Relaxed structures from a DFT study of these cases:
- Mo(C6H6)2 adsorbed on a full inhibitor layer of bis(dimethylamino)dimethylsilane (bound by SiMe2(NMe2)2 → SiC4H12N* + C2H6N*; 1.1 per nm²) on bare TiN(100)
- the reaction Mo(C6H6)2 → C12H11Mo* + H* (by C-H scission, on the surface's metal atoms) at a full inhibitor layer of bis(dimethylamino)dimethylsilane (bound by SiMe2(NMe2)2 → SiC4H12N* + C2H6N*; 1.1 per nm²) on bare TiN(100)
- the reaction [C2H6N]* + Mo(C6H6)2 → [C2H6N]Mo(C6H6)* + C6H6 at a full inhibitor layer of bis(dimethylamino)dimethylsilane (bound by SiMe2(NMe2)2 → SiC4H12N* + C2H6N*; 1.1 per nm²) on bare TiN(100)
- Mo(C6H6)2 adsorbed on a full inhibitor layer of bis(dimethylamino)dimethylsilane (bound by SiMe2(NMe2)2 → SiC4H12N* + C2H6N*; 1.1 per nm²), less one molecule per cell, on bare TiN(100)
- the reaction Mo(C6H6)2 → C12H11Mo* + H* (by C-H scission, on the surface's metal atoms) at a full inhibitor layer of bis(dimethylamino)dimethylsilane (bound by SiMe2(NMe2)2 → SiC4H12N* + C2H6N*; 1.1 per nm²), less one molecule per cell, on bare TiN(100)
- the reaction [C2H6N]* + Mo(C6H6)2 → [C2H6N]Mo(C6H6)* + C6H6 at a full inhibitor layer of bis(dimethylamino)dimethylsilane (bound by SiMe2(NMe2)2 → SiC4H12N* + C2H6N*; 1.1 per nm²), less one molecule per cell, on bare TiN(100)

They can include metastable forms and reference structures, such as a clean host or a free molecule. Learned potentials proposed many of the starting structures, and made any amorphous part.

A slab (C24H48MoN84Si2Ti80), relaxed in r2SCAN+rVV10 with the first 80 atoms held:
239
Lattice="13.3585 0 0 0 13.3585 0 0 0 27.5" pbc="T T F"
N 0 0 6
N 6.679 0 6
Ti 4.676 0.668 6
Ti 11.355 0.668 6
N 2.672 1.336 6
N 9.351 1.336 6
Ti 0.668 2.004 6
Ti 7.347 2.004 6
N 5.343 2.672 6
N 12.023 2.672 6
Ti 3.34 3.34 6
Ti 10.019 3.34 6
N 1.336 4.008 6
N 8.015 4.008 6
Ti 6.011 4.676 6
Ti 12.691 4.676 6
N 4.008 5.343 6
N 10.687 5.343 6
Ti 2.004 6.011 6
Ti 8.683 6.011 6
N 0 6.679 6
N 6.679 6.679 6
Ti 4.676 7.347 6
Ti 11.355 7.347 6
N 2.672 8.015 6
N 9.351 8.015 6
Ti 0.668 8.683 6
Ti 7.347 8.683 6
N 5.343 9.351 6
N 12.023 9.351 6
Ti 3.34 10.019 6
Ti 10.019 10.019 6
N 1.336 10.687 6
N 8.015 10.687 6
Ti 6.011 11.355 6
Ti 12.691 11.355 6
N 4.008 12.023 6
N 10.687 12.023 6
Ti 2.004 12.691 6
Ti 8.683 12.691 6
Ti 0 0 8.112
Ti 6.679 0 8.112
N 4.676 0.668 8.112
N 11.355 0.668 8.112
Ti 2.672 1.336 8.112
Ti 9.351 1.336 8.112
N 0.668 2.004 8.112
N 7.347 2.004 8.112
Ti 5.343 2.672 8.112
Ti 12.023 2.672 8.112
N 3.34 3.34 8.112
N 10.019 3.34 8.112
Ti 1.336 4.008 8.112
Ti 8.015 4.008 8.112
N 6.011 4.676 8.112
N 12.691 4.676 8.112
Ti 4.008 5.343 8.112
Ti 10.687 5.343 8.112
N 2.004 6.011 8.112
N 8.683 6.011 8.112
Ti 0 6.679 8.112
Ti 6.679 6.679 8.112
N 4.676 7.347 8.112
N 11.355 7.347 8.112
Ti 2.672 8.015 8.112
Ti 9.351 8.015 8.112
N 0.668 8.683 8.112
N 7.347 8.683 8.112
Ti 5.343 9.351 8.112
Ti 12.023 9.351 8.112
N 3.34 10.019 8.112
N 10.019 10.019 8.112
Ti 1.336 10.687 8.112
Ti 8.015 10.687 8.112
N 6.011 11.355 8.112
N 12.691 11.355 8.112
Ti 4.008 12.023 8.112
Ti 10.687 12.023 8.112
N 2.004 12.691 8.112
N 8.683 12.691 8.112
Ti 4.693 0.661 10.238
Ti 11.389 0.658 10.207
N 2.677 1.332 10.238
N 9.36 1.338 10.236
Ti 0.659 1.974 10.216
Ti 7.328 1.992 10.227
N 5.341 2.668 10.232
N 12.023 2.673 10.236
Ti 3.346 3.326 10.22
Ti 10.023 3.356 10.228
N 1.331 4.001 10.24
N 8.012 4.008 10.231
Ti 6.005 4.669 10.221
Ti 12.671 4.697 10.242
N 4.006 5.349 10.236
N 10.686 5.345 10.239
Ti 1.998 6.017 10.227
Ti 8.709 6.017 10.229
N -0.001 6.679 10.23
N 6.679 6.678 10.237
Ti 11.356 7.332 10.219
Ti 4.679 7.372 10.2
N 2.671 8.019 10.231
N 9.343 8.019 10.237
Ti 0.654 8.673 10.223
Ti 7.313 8.697 10.224
N 12.024 9.358 10.238
Ti 3.38 10.013 10.224
Ti 10.026 10.009 10.219
N 1.344 10.683 10.235
N 8.019 10.687 10.234
Ti 6.009 11.351 10.226
Ti 12.701 11.386 10.209
N 4.003 12.025 10.238
N 10.683 12.025 10.237
Ti 1.981 12.703 10.212
Ti 8.664 12.7 10.224
N 6.679 13.353 10.235
N 0.002 0 10.253
N 5.344 9.354 10.256
Ti 2.581 1.363 12.225
Ti 9.365 1.365 12.219
Ti 12.048 2.655 12.225
Ti 5.361 2.768 12.236
Ti 1.346 4.01 12.22
Ti 8.008 4.008 12.215
Ti 3.979 5.347 12.224
Ti 0.1 6.655 12.242
Ti 6.665 6.656 12.222
Ti 2.683 8.038 12.22
Ti 9.268 8.057 12.22
Ti 12.044 9.438 12.217
Ti 1.328 10.686 12.212
Ti 8.018 10.685 12.221
Ti 3.981 11.933 12.225
Ti 10.667 12.035 12.224
N 11.349 0.671 12.349
Ti 10.631 5.232 12.314
N 4.667 7.326 12.33
N 6.014 11.364 12.337
N 2.018 12.68 12.337
Ti 6.808 13.337 12.301
N 0.667 2.011 12.37
N 7.346 2.011 12.366
N 3.334 3.335 12.381
N 10.017 3.32 12.405
N 6.005 4.686 12.399
N 12.696 4.678 12.382
N 2.015 6.017 12.398
N 8.673 6.021 12.366
N 0.665 8.692 12.38
N 7.348 8.68 12.391
N 3.333 10.02 12.362
N 10.021 10.02 12.385
N 12.684 11.345 12.363
N 8.711 12.692 12.39
Ti 5.361 9.334 12.529
Ti 0.001 13.329 12.527
N 4.664 0.666 12.646
N 11.352 7.375 12.681
Si 4.938 0.595 14.359
Si 11.398 7.093 14.383
H 0.544 6.477 14.531
N 5.24 9.233 14.529
N 0.022 13.304 14.519
N 6.625 0.043 14.629
H 5.359 3.091 14.714
N 10.67 5.477 14.67
H 3.146 9.318 14.66
H 12.875 1.949 14.79
H 7.46 1.979 14.835
H 12.472 4.401 14.813
H 6.125 11.345 14.841
H 0.864 11.4 14.786
H 3.828 11.725 14.818
H 8.684 6.191 14.864
H 7.297 9.139 14.92
H 2.818 5.876 15.043
H 9.395 8.473 15.048
H 7.846 11.74 15.038
H 8.595 0.636 15.056
H 8.887 4.456 15.118
C 13.146 7.068 15.069
H 0.174 8.089 15.128
H 2.743 13.096 15.103
C 7.57 0.979 15.249
C 4.781 2.27 15.163
H 3.74 2.6 15.179
H 11.013 3.474 15.189
C 4.01 8.954 15.225
C 6.821 12.08 15.242
C 3.778 12.754 15.202
C 12.748 0.981 15.288
C 11.501 4.448 15.302
C 9.341 5.44 15.294
C 6.348 8.804 15.342
H 10.9 9.346 15.275
C 0.166 12.092 15.277
H 11.661 0.819 15.428
H 6.406 7.697 15.431
H 3.866 7.875 15.419
C 10.435 8.36 15.369
H 12.57 11.542 15.405
H 0.991 4.37 15.846
C 2.978 5.246 15.914
H 13.147 6.642 16.077
H 5.122 2.208 16.201
H 3.98 9.447 16.213
H 7.431 1.019 16.338
H 13.192 1.074 16.293
H 5.005 5.942 16.258
H 6.704 12.132 16.333
H 0.565 12.286 16.286
H 4.022 12.686 16.267
C 1.942 4.393 16.367
H 11.643 4.636 16.377
H 9.407 5.591 16.38
H 10.421 8.091 16.43
H 6.275 9.193 16.373
C 4.216 5.281 16.601
H 1.609 8.517 17.267
C 2.143 3.571 17.504
C 4.417 4.463 17.74
H 1.346 2.924 17.851
Mo 2.581 5.731 18.116
C 1.801 7.877 18.121
C 3.381 3.605 18.191
H 13.146 7.06 18.189
H 5.36 4.502 18.275
H 3.87 8.499 18.331
C 0.776 7.043 18.633
C 3.084 7.865 18.722
H 3.532 2.985 19.067
C 1.034 6.191 19.734
C 3.343 7.015 19.824
H 0.249 5.554 20.122
C 2.32 6.172 20.328
H 4.331 6.992 20.269
H 2.525 5.509 21.16

A slab (C24H48MoN84Si2Ti80), relaxed in r2SCAN+rVV10 with the first 80 atoms held:
239
Lattice="13.3585 0 0 0 13.3585 0 0 0 27.5" pbc="T T F"
N 0 0 6
N 6.679 0 6
Ti 4.676 0.668 6
Ti 11.355 0.668 6
N 2.672 1.336 6
N 9.351 1.336 6
Ti 0.668 2.004 6
Ti 7.347 2.004 6
N 5.343 2.672 6
N 12.023 2.672 6
Ti 3.34 3.34 6
Ti 10.019 3.34 6
N 1.336 4.008 6
N 8.015 4.008 6
Ti 6.011 4.676 6
Ti 12.691 4.676 6
N 4.008 5.343 6
N 10.687 5.343 6
Ti 2.004 6.011 6
Ti 8.683 6.011 6
N 0 6.679 6
N 6.679 6.679 6
Ti 4.676 7.347 6
Ti 11.355 7.347 6
N 2.672 8.015 6
N 9.351 8.015 6
Ti 0.668 8.683 6
Ti 7.347 8.683 6
N 5.343 9.351 6
N 12.023 9.351 6
Ti 3.34 10.019 6
Ti 10.019 10.019 6
N 1.336 10.687 6
N 8.015 10.687 6
Ti 6.011 11.355 6
Ti 12.691 11.355 6
N 4.008 12.023 6
N 10.687 12.023 6
Ti 2.004 12.691 6
Ti 8.683 12.691 6
Ti 0 0 8.112
Ti 6.679 0 8.112
N 4.676 0.668 8.112
N 11.355 0.668 8.112
Ti 2.672 1.336 8.112
Ti 9.351 1.336 8.112
N 0.668 2.004 8.112
N 7.347 2.004 8.112
Ti 5.343 2.672 8.112
Ti 12.023 2.672 8.112
N 3.34 3.34 8.112
N 10.019 3.34 8.112
Ti 1.336 4.008 8.112
Ti 8.015 4.008 8.112
N 6.011 4.676 8.112
N 12.691 4.676 8.112
Ti 4.008 5.343 8.112
Ti 10.687 5.343 8.112
N 2.004 6.011 8.112
N 8.683 6.011 8.112
Ti 0 6.679 8.112
Ti 6.679 6.679 8.112
N 4.676 7.347 8.112
N 11.355 7.347 8.112
Ti 2.672 8.015 8.112
Ti 9.351 8.015 8.112
N 0.668 8.683 8.112
N 7.347 8.683 8.112
Ti 5.343 9.351 8.112
Ti 12.023 9.351 8.112
N 3.34 10.019 8.112
N 10.019 10.019 8.112
Ti 1.336 10.687 8.112
Ti 8.015 10.687 8.112
N 6.011 11.355 8.112
N 12.691 11.355 8.112
Ti 4.008 12.023 8.112
Ti 10.687 12.023 8.112
N 2.004 12.691 8.112
N 8.683 12.691 8.112
Ti 4.693 0.661 10.239
Ti 11.389 0.658 10.207
N 2.677 1.332 10.238
N 9.36 1.338 10.236
Ti 0.658 1.974 10.216
Ti 7.329 1.992 10.227
N 5.341 2.669 10.232
N 12.023 2.674 10.236
Ti 3.346 3.326 10.22
Ti 10.023 3.356 10.229
N 1.331 4.001 10.239
N 8.012 4.008 10.231
Ti 6.005 4.669 10.22
Ti 12.671 4.697 10.242
N 4.006 5.35 10.236
N 10.686 5.345 10.239
Ti 1.998 6.017 10.227
Ti 8.71 6.017 10.229
N -0.001 6.68 10.23
N 6.68 6.679 10.237
Ti 11.356 7.332 10.217
Ti 4.679 7.372 10.2
N 2.671 8.019 10.231
N 9.343 8.019 10.238
Ti 0.654 8.673 10.224
Ti 7.313 8.697 10.224
N 12.024 9.358 10.238
Ti 3.38 10.013 10.223
Ti 10.027 10.009 10.22
N 1.344 10.683 10.235
N 8.019 10.687 10.234
Ti 6.009 11.351 10.227
Ti 12.701 11.386 10.209
N 4.003 12.025 10.238
N 10.682 12.026 10.237
Ti 1.982 12.704 10.212
Ti 8.664 12.7 10.225
N 6.679 13.353 10.236
N 0.002 0 10.253
N 5.344 9.354 10.256
Ti 2.581 1.364 12.224
Ti 9.365 1.366 12.219
Ti 12.048 2.656 12.225
Ti 5.36 2.768 12.235
Ti 1.345 4.01 12.218
Ti 8.008 4.008 12.215
Ti 3.98 5.347 12.224
Ti 0.1 6.655 12.242
Ti 6.665 6.657 12.222
Ti 2.683 8.038 12.221
Ti 9.268 8.056 12.221
Ti 12.044 9.438 12.218
Ti 1.327 10.686 12.212
Ti 8.018 10.685 12.221
Ti 3.981 11.932 12.226
Ti 10.667 12.035 12.224
N 11.348 0.672 12.349
Ti 10.631 5.233 12.314
N 4.667 7.326 12.329
N 6.014 11.364 12.338
N 2.018 12.681 12.336
Ti 6.807 13.338 12.302
N 0.668 2.011 12.37
N 7.346 2.012 12.366
N 3.334 3.336 12.381
N 10.017 3.321 12.405
N 6.005 4.686 12.399
N 12.696 4.678 12.382
N 2.015 6.017 12.398
N 8.673 6.021 12.366
N 0.665 8.692 12.38
N 7.348 8.68 12.391
N 3.333 10.02 12.361
N 10.021 10.02 12.386
N 12.684 11.346 12.364
N 8.71 12.693 12.39
Ti 5.363 9.334 12.527
Ti 0.001 13.329 12.529
N 4.663 0.667 12.646
N 11.353 7.376 12.685
Si 4.927 0.58 14.36
Si 11.405 7.09 14.386
H 0.549 6.458 14.529
N 5.239 9.228 14.527
N 0.023 13.305 14.52
N 6.619 0.045 14.63
H 3.143 9.297 14.649
H 5.305 3.074 14.746
N 10.672 5.477 14.671
H 7.431 1.99 14.84
H 12.888 1.953 14.785
H 12.472 4.397 14.816
H 6.138 11.344 14.841
H 0.846 11.391 14.787
H 3.841 11.687 14.786
H 8.689 6.199 14.865
H 7.295 9.142 14.924
H 7.856 11.754 15.039
H 8.582 0.661 15.061
H 8.884 4.463 15.12
H 2.769 5.832 15.075
C 13.155 7.054 15.069
H 0.191 8.072 15.13
H 9.412 8.477 15.07
H 2.742 13.044 15.09
C 4.734 2.242 15.183
H 3.688 2.557 15.184
H 11.01 3.471 15.181
C 4.008 8.933 15.214
C 6.828 12.084 15.243
C 3.781 12.711 15.182
C 7.552 0.992 15.253
C 12.765 0.99 15.291
C 11.499 4.443 15.301
C 9.344 5.445 15.295
C 6.346 8.802 15.343
H 10.922 9.345 15.281
C 0.159 12.093 15.28
H 11.679 0.832 15.449
H 6.407 7.696 15.431
H 3.87 7.851 15.395
C 10.455 8.36 15.38
H 12.558 11.554 15.415
H 0.961 4.348 15.963
C 2.949 5.226 15.959
H 13.154 6.627 16.076
H 5.059 2.177 16.226
H 4.988 5.921 16.231
H 3.97 9.415 16.207
H 4.028 12.63 16.246
H 7.412 1.028 16.342
H 13.225 1.087 16.289
H 6.71 12.134 16.334
H 0.565 12.285 16.287
H 11.636 4.626 16.377
H 9.41 5.595 16.381
H 10.451 8.092 16.442
H 6.269 9.189 16.374
C 1.922 4.389 16.462
C 4.204 5.275 16.613
H 1.68 8.557 17.241
C 2.148 3.601 17.618
C 4.431 4.49 17.771
H 1.36 2.963 18.001
C 1.861 7.935 18.11
Mo 2.607 5.775 18.152
H 13.196 7.149 18.191
C 3.403 3.652 18.274
H 5.389 4.536 18.276
H 3.946 8.513 18.295
C 0.824 7.13 18.641
C 3.145 7.913 18.709
H 3.574 3.059 19.165
C 1.069 6.296 19.759
C 3.389 7.086 19.833
H 0.277 5.669 20.152
H 4.377 7.056 20.278
C 2.353 6.274 20.356
H 2.548 5.624 21.202

A slab (C24H48MoN84Si2Ti80), relaxed in r2SCAN+rVV10 with the first 80 atoms held:
239
Lattice="13.3585 0 0 0 13.3585 0 0 0 27.5" pbc="T T F"
N 0 0 6
N 6.679 0 6
Ti 4.676 0.668 6
Ti 11.355 0.668 6
N 2.672 1.336 6
N 9.351 1.336 6
Ti 0.668 2.004 6
Ti 7.347 2.004 6
N 5.343 2.672 6
N 12.023 2.672 6
Ti 3.34 3.34 6
Ti 10.019 3.34 6
N 1.336 4.008 6
N 8.015 4.008 6
Ti 6.011 4.676 6
Ti 12.691 4.676 6
N 4.008 5.343 6
N 10.687 5.343 6
Ti 2.004 6.011 6
Ti 8.683 6.011 6
N 0 6.679 6
N 6.679 6.679 6
Ti 4.676 7.347 6
Ti 11.355 7.347 6
N 2.672 8.015 6
N 9.351 8.015 6
Ti 0.668 8.683 6
Ti 7.347 8.683 6
N 5.343 9.351 6
N 12.023 9.351 6
Ti 3.34 10.019 6
Ti 10.019 10.019 6
N 1.336 10.687 6
N 8.015 10.687 6
Ti 6.011 11.355 6
Ti 12.691 11.355 6
N 4.008 12.023 6
N 10.687 12.023 6
Ti 2.004 12.691 6
Ti 8.683 12.691 6
Ti 0 0 8.112
Ti 6.679 0 8.112
N 4.676 0.668 8.112
N 11.355 0.668 8.112
Ti 2.672 1.336 8.112
Ti 9.351 1.336 8.112
N 0.668 2.004 8.112
N 7.347 2.004 8.112
Ti 5.343 2.672 8.112
Ti 12.023 2.672 8.112
N 3.34 3.34 8.112
N 10.019 3.34 8.112
Ti 1.336 4.008 8.112
Ti 8.015 4.008 8.112
N 6.011 4.676 8.112
N 12.691 4.676 8.112
Ti 4.008 5.343 8.112
Ti 10.687 5.343 8.112
N 2.004 6.011 8.112
N 8.683 6.011 8.112
Ti 0 6.679 8.112
Ti 6.679 6.679 8.112
N 4.676 7.347 8.112
N 11.355 7.347 8.112
Ti 2.672 8.015 8.112
Ti 9.351 8.015 8.112
N 0.668 8.683 8.112
N 7.347 8.683 8.112
Ti 5.343 9.351 8.112
Ti 12.023 9.351 8.112
N 3.34 10.019 8.112
N 10.019 10.019 8.112
Ti 1.336 10.687 8.112
Ti 8.015 10.687 8.112
N 6.011 11.355 8.112
N 12.691 11.355 8.112
Ti 4.008 12.023 8.112
Ti 10.687 12.023 8.112
N 2.004 12.691 8.112
N 8.683 12.691 8.112
Ti 4.692 0.664 10.241
Ti 11.395 0.659 10.211
N 2.679 1.338 10.247
N 9.364 1.338 10.233
Ti 0.667 1.979 10.22
Ti 7.329 1.994 10.226
N 5.341 2.67 10.231
N 12.028 2.672 10.238
Ti 3.356 3.354 10.241
Ti 10.029 3.356 10.226
N 8.006 4.011 10.23
Ti 5.973 4.677 10.234
Ti 12.67 4.69 10.239
N 4.005 5.347 10.246
N 10.686 5.346 10.236
Ti 2.03 6.001 10.218
Ti 8.71 6.02 10.228
N 0.004 6.676 10.24
N 6.678 6.676 10.238
Ti 4.668 7.342 10.215
Ti 11.346 7.334 10.194
N 2.668 8.018 10.231
N 9.338 8.019 10.228
Ti 0.653 8.679 10.222
Ti 7.306 8.696 10.223
N 12.023 9.355 10.237
Ti 3.383 10.009 10.227
Ti 10.026 10.003 10.22
N 1.346 10.681 10.235
N 8.018 10.684 10.228
Ti 6.009 11.351 10.223
Ti 12.703 11.382 10.205
N 4.003 12.024 10.239
N 10.685 12.024 10.236
Ti 1.976 12.699 10.217
Ti 8.667 12.698 10.218
N 6.679 13.353 10.225
N 0.004 0.001 10.256
N 1.332 4.003 10.259
N 5.341 9.349 10.254
Ti 2.579 1.362 12.234
Ti 9.372 1.364 12.213
Ti 12.05 2.66 12.227
Ti 5.368 2.774 12.242
Ti 8.017 4.008 12.207
Ti 0.075 6.657 12.223
Ti 6.661 6.657 12.22
Ti 2.676 8.04 12.218
Ti 9.267 8.063 12.221
Ti 12.051 9.429 12.217
Ti 1.327 10.681 12.218
Ti 8.016 10.681 12.213
Ti 3.981 11.931 12.217
Ti 10.668 12.029 12.219
Ti 1.343 4.014 12.259
Ti 10.628 5.236 12.31
N 1.987 6.022 12.343
N 4.669 7.346 12.295
N 6.012 11.359 12.327
Ti 6.821 13.325 12.278
N 11.353 0.666 12.354
N 0.666 2.009 12.378
N 7.354 2.006 12.358
N 3.335 3.329 12.389
N 10.017 3.321 12.404
N 6.017 4.689 12.402
N 12.69 4.683 12.392
Ti 3.968 5.365 12.432
N 8.672 6.024 12.355
N 0.662 8.683 12.395
N 7.344 8.682 12.386
N 3.335 10.016 12.382
N 10.023 10.021 12.373
N 12.683 11.337 12.351
N 2.02 12.685 12.354
N 8.718 12.686 12.38
Ti 0.001 13.325 12.516
N 4.683 0.651 12.638
Ti 5.353 9.326 12.561
N 11.36 7.376 12.731
Si 5.043 0.657 14.331
Si 11.124 7.167 14.423
H 5.845 3.047 14.451
H 1.896 6.74 14.506
N 0.013 13.201 14.532
H 8.928 8.502 14.614
N 5.282 9.211 14.557
N 6.684 13.344 14.607
N 10.521 5.491 14.664
C 3.809 5.734 14.69
H 6.998 8.019 14.722
H 1.236 11.504 14.681
H 7.689 1.842 14.783
H 8.479 6.024 14.819
H 6.106 11.304 14.767
H 12.181 1.524 14.887
H 12.42 4.609 14.869
H 3.37 10.014 14.872
H 3.717 12.006 14.938
H 8.695 0.405 15.023
C 5.142 2.39 14.985
H 4.171 2.885 14.984
H 8.826 4.298 15.017
H 7.826 11.628 15.007
H 2.777 0.099 15.135
H 11.048 3.52 15.137
H 1.867 4.324 15.079
C 7.708 0.844 15.213
C 9.186 5.313 15.24
C 2.689 6.492 15.201
H 13.153 8.32 15.249
C 9.87 8.356 15.152
H 10.33 9.346 15.227
H 12.913 11.231 15.195
C 0.379 11.974 15.183
C 6.813 12.009 15.2
C 12.392 0.54 15.318
C 11.424 4.537 15.304
H 0.033 6.567 15.319
C 3.777 13.04 15.282
H 11.419 0.006 15.369
H 5.609 4.803 15.436
C 6.306 8.579 15.352
C 4.232 9.654 15.438
C 12.662 7.366 15.465
C 4.726 5.373 15.694
H 1.86 1.775 15.813
H 6.907 9.307 15.932
H 5.519 2.386 16.013
H 13.267 3.202 16.127
H 5.873 7.88 16.083
H 3.889 8.841 16.087
H 4.565 10.457 16.12
H 9.594 8.027 16.16
H 0.683 12.137 16.232
H 7.578 0.913 16.303
H 9.206 5.425 16.334
H 6.682 12.048 16.291
H 12.726 0.689 16.359
H 11.482 4.702 16.39
H 3.994 12.997 16.354
C 2.551 6.967 16.52
H 12.386 7.356 16.526
Mo 2.583 4.663 16.637
C 1.854 2.457 16.654
C 0.714 3.286 16.837
H 1.725 7.608 16.798
C 4.58 5.744 17.059
H 3.815 1.911 17.4
C 2.96 2.56 17.515
C 3.513 6.573 17.473
C 0.678 4.273 17.839
H 5.309 5.406 17.787
H 13.176 4.914 17.967
H 3.425 6.886 18.506
C 2.905 3.501 18.576
C 1.79 4.366 18.719
H 3.762 3.622 19.227
H 1.799 5.129 19.486

A slab (C24H48MoN84Si2Ti80), relaxed in r2SCAN+rVV10 with the first 80 atoms held:
239
Lattice="13.3585 0 0 0 13.3585 0 0 0 27.5" pbc="T T F"
N 0 0 6
N 6.679 0 6
Ti 4.676 0.668 6
Ti 11.355 0.668 6
N 2.672 1.336 6
N 9.351 1.336 6
Ti 0.668 2.004 6
Ti 7.347 2.004 6
N 5.343 2.672 6
N 12.023 2.672 6
Ti 3.34 3.34 6
Ti 10.019 3.34 6
N 1.336 4.008 6
N 8.015 4.008 6
Ti 6.011 4.676 6
Ti 12.691 4.676 6
N 4.008 5.343 6
N 10.687 5.343 6
Ti 2.004 6.011 6
Ti 8.683 6.011 6
N 0 6.679 6
N 6.679 6.679 6
Ti 4.676 7.347 6
Ti 11.355 7.347 6
N 2.672 8.015 6
N 9.351 8.015 6
Ti 0.668 8.683 6
Ti 7.347 8.683 6
N 5.343 9.351 6
N 12.023 9.351 6
Ti 3.34 10.019 6
Ti 10.019 10.019 6
N 1.336 10.687 6
N 8.015 10.687 6
Ti 6.011 11.355 6
Ti 12.691 11.355 6
N 4.008 12.023 6
N 10.687 12.023 6
Ti 2.004 12.691 6
Ti 8.683 12.691 6
Ti 0 0 8.112
Ti 6.679 0 8.112
N 4.676 0.668 8.112
N 11.355 0.668 8.112
Ti 2.672 1.336 8.112
Ti 9.351 1.336 8.112
N 0.668 2.004 8.112
N 7.347 2.004 8.112
Ti 5.343 2.672 8.112
Ti 12.023 2.672 8.112
N 3.34 3.34 8.112
N 10.019 3.34 8.112
Ti 1.336 4.008 8.112
Ti 8.015 4.008 8.112
N 6.011 4.676 8.112
N 12.691 4.676 8.112
Ti 4.008 5.343 8.112
Ti 10.687 5.343 8.112
N 2.004 6.011 8.112
N 8.683 6.011 8.112
Ti 0 6.679 8.112
Ti 6.679 6.679 8.112
N 4.676 7.347 8.112
N 11.355 7.347 8.112
Ti 2.672 8.015 8.112
Ti 9.351 8.015 8.112
N 0.668 8.683 8.112
N 7.347 8.683 8.112
Ti 5.343 9.351 8.112
Ti 12.023 9.351 8.112
N 3.34 10.019 8.112
N 10.019 10.019 8.112
Ti 1.336 10.687 8.112
Ti 8.015 10.687 8.112
N 6.011 11.355 8.112
N 12.691 11.355 8.112
Ti 4.008 12.023 8.112
Ti 10.687 12.023 8.112
N 2.004 12.691 8.112
N 8.683 12.691 8.112
Ti 4.691 0.664 10.242
Ti 11.395 0.659 10.21
N 2.68 1.338 10.247
N 9.364 1.339 10.233
Ti 0.667 1.979 10.22
Ti 7.329 1.995 10.226
N 5.34 2.67 10.231
N 12.028 2.672 10.238
Ti 3.355 3.354 10.241
Ti 10.029 3.357 10.226
N 8.006 4.011 10.23
Ti 5.973 4.677 10.234
Ti 12.67 4.69 10.238
N 4.005 5.347 10.245
N 10.686 5.346 10.237
Ti 2.029 6.001 10.218
Ti 8.709 6.02 10.228
N 0.005 6.676 10.24
N 6.678 6.676 10.238
Ti 4.668 7.342 10.215
Ti 11.346 7.335 10.202
N 2.668 8.018 10.231
N 9.337 8.02 10.227
Ti 0.653 8.679 10.221
Ti 7.307 8.696 10.223
N 12.023 9.356 10.237
Ti 3.383 10.01 10.226
Ti 10.026 10.004 10.219
N 1.346 10.681 10.235
N 8.018 10.685 10.228
Ti 6.009 11.351 10.223
Ti 12.703 11.382 10.206
N 4.003 12.024 10.239
N 10.685 12.024 10.236
Ti 1.977 12.699 10.217
Ti 8.667 12.698 10.218
N 6.679 13.354 10.225
N 0.004 0.001 10.255
N 1.332 4.003 10.259
N 5.341 9.349 10.254
Ti 2.579 1.362 12.234
Ti 9.372 1.364 12.214
Ti 12.05 2.66 12.227
Ti 5.368 2.774 12.242
Ti 8.016 4.008 12.207
Ti 0.075 6.657 12.222
Ti 6.661 6.657 12.22
Ti 2.676 8.04 12.218
Ti 9.266 8.064 12.22
Ti 12.051 9.431 12.217
Ti 1.327 10.682 12.218
Ti 8.016 10.682 12.213
Ti 3.981 11.931 12.217
Ti 10.669 12.03 12.219
Ti 1.344 4.014 12.26
Ti 10.628 5.237 12.31
N 1.987 6.022 12.342
N 4.669 7.345 12.295
N 6.012 11.359 12.326
Ti 6.821 13.326 12.279
N 11.353 0.667 12.352
N 0.666 2.009 12.376
N 7.354 2.006 12.358
N 3.335 3.329 12.387
N 10.017 3.321 12.405
N 6.016 4.69 12.402
N 12.69 4.684 12.392
Ti 3.969 5.364 12.434
N 8.672 6.024 12.354
N 0.662 8.683 12.395
N 7.343 8.683 12.386
N 3.335 10.016 12.381
N 10.023 10.022 12.372
N 12.684 11.339 12.353
N 2.02 12.685 12.353
N 8.718 12.687 12.381
Ti 0.002 13.327 12.513
N 4.683 0.651 12.637
Ti 5.352 9.326 12.562
N 11.358 7.377 12.721
Si 5.043 0.659 14.33
H 5.852 3.047 14.445
Si 11.125 7.175 14.415
H 1.881 6.707 14.509
N 0.018 13.227 14.53
H 8.925 8.51 14.612
N 5.278 9.213 14.556
N 6.682 13.343 14.607
N 10.524 5.5 14.664
C 3.809 5.73 14.687
H 6.991 8.016 14.726
H 1.202 11.505 14.703
H 7.691 1.839 14.785
H 8.482 6.033 14.822
H 6.099 11.305 14.767
H 12.271 1.607 14.875
H 12.421 4.611 14.861
H 3.363 10.012 14.868
H 3.686 12.019 14.925
H 8.693 0.399 15.026
C 5.146 2.393 14.98
H 4.177 2.889 14.978
H 8.829 4.308 15.025
H 7.82 11.624 15.008
H 1.942 4.254 15.079
C 9.87 8.365 15.145
H 2.779 0.128 15.155
C 7.707 0.841 15.215
H 11.048 3.536 15.169
C 9.19 5.324 15.244
C 2.681 6.474 15.201
H 13.159 8.33 15.233
H 10.33 9.355 15.217
H 12.874 11.275 15.219
C 0.355 12.001 15.198
C 6.807 12.008 15.2
H 11.422 0.129 15.343
C 12.422 0.611 15.305
C 11.431 4.554 15.31
H 0.03 6.576 15.313
C 3.773 13.047 15.283
H 5.623 4.816 15.423
C 6.303 8.585 15.353
C 4.225 9.655 15.435
C 12.663 7.38 15.455
C 4.737 5.381 15.686
H 1.775 1.789 15.837
H 6.908 9.315 15.925
H 5.523 2.39 16.008
H 5.87 7.893 16.091
H 3.883 8.841 16.085
H 4.554 10.46 16.117
H 13.242 3.28 16.22
H 9.601 8.036 16.155
H 0.661 12.172 16.245
H 7.575 0.91 16.304
H 9.213 5.439 16.337
H 6.676 12.047 16.291
H 12.751 0.742 16.351
H 11.505 4.741 16.392
H 4.002 12.984 16.352
C 2.554 6.959 16.517
H 12.387 7.376 16.516
C 1.818 2.466 16.682
Mo 2.61 4.656 16.651
H 1.721 7.59 16.8
C 0.715 3.334 16.901
C 4.598 5.757 17.049
H 3.793 1.864 17.345
C 2.96 2.533 17.499
C 3.528 6.583 17.465
H 5.334 5.43 17.775
C 0.742 4.308 17.917
H 13.264 4.975 18.077
H 3.444 6.903 18.496
C 2.978 3.477 18.56
C 1.881 4.354 18.764
H 3.861 3.57 19.18
H 1.944 5.117 19.53
